Relaxed surfaces of TaC (Fm-3m)

Miller indices refer to the conventional cell with roughly a = 4.5 Å. A slab's termination, or an adsorbate's site, needn't be the most stable one. Unless it was free, the lattice is the bulk crystal's, which may come from another functional.

A (100) slab with O added as an adsorbate (16 C, 1 O and 16 Ta atoms), relaxed in RPBE with the first 16 atoms held:
33
Lattice="6.3569 0 0 0 6.3569 0 0 0 21.6425" pbc="T T F"
C 1.589 1.589 6.142
C 4.768 1.589 6.142
C 1.589 4.768 6.142
C 4.768 4.768 6.142
Ta 0 0 6.343
Ta 3.178 0 6.343
Ta 0 3.178 6.343
Ta 3.178 3.178 6.343
C 0 0 8.4
C 3.178 0 8.4
C 0 3.178 8.4
C 3.178 3.178 8.4
Ta 1.589 1.589 8.525
Ta 4.768 1.589 8.525
Ta 1.589 4.768 8.525
Ta 4.768 4.768 8.525
Ta 0.048 0.048 10.645
Ta 3.13 0.048 10.645
Ta 0.048 3.13 10.645
Ta 3.13 3.13 10.645
C 4.768 1.589 10.749
C 1.589 4.768 10.749
C 4.768 4.768 10.741
C 1.589 1.589 10.769
Ta 4.768 1.589 12.827
Ta 1.589 4.768 12.827
Ta 4.768 4.768 12.786
C 3.192 3.192 12.981
C 6.344 3.192 12.981
C 3.192 6.344 12.981
C 6.344 6.344 12.981
Ta 1.589 1.589 13.441
O 1.589 1.589 15.187

A (100) slab (16 C and 16 Ta atoms), relaxed in RPBE with the first 16 atoms held:
32
Lattice="6.3569 0 0 0 6.3569 0 0 0 21.6425" pbc="T T F"
C 1.589 1.589 6.142
C 4.768 1.589 6.142
C 1.589 4.768 6.142
C 4.768 4.768 6.142
Ta 0 0 6.343
Ta 3.178 0 6.343
Ta 0 3.178 6.343
Ta 3.178 3.178 6.343
C 0 0 8.4
C 3.178 0 8.4
C 0 3.178 8.4
C 3.178 3.178 8.4
Ta 1.589 1.589 8.525
Ta 4.768 1.589 8.525
Ta 1.589 4.768 8.525
Ta 4.768 4.768 8.525
Ta 0 0 10.624
Ta 3.178 0 10.624
Ta 0 3.178 10.624
Ta 3.178 3.178 10.624
C 1.589 1.589 10.752
C 4.768 1.589 10.752
C 1.589 4.768 10.752
C 4.768 4.768 10.752
Ta 1.589 1.589 12.811
Ta 4.768 1.589 12.811
Ta 1.589 4.768 12.811
Ta 4.768 4.768 12.811
C 0 0 13.007
C 3.178 0 13.007
C 0 3.178 13.007
C 3.178 3.178 13.007
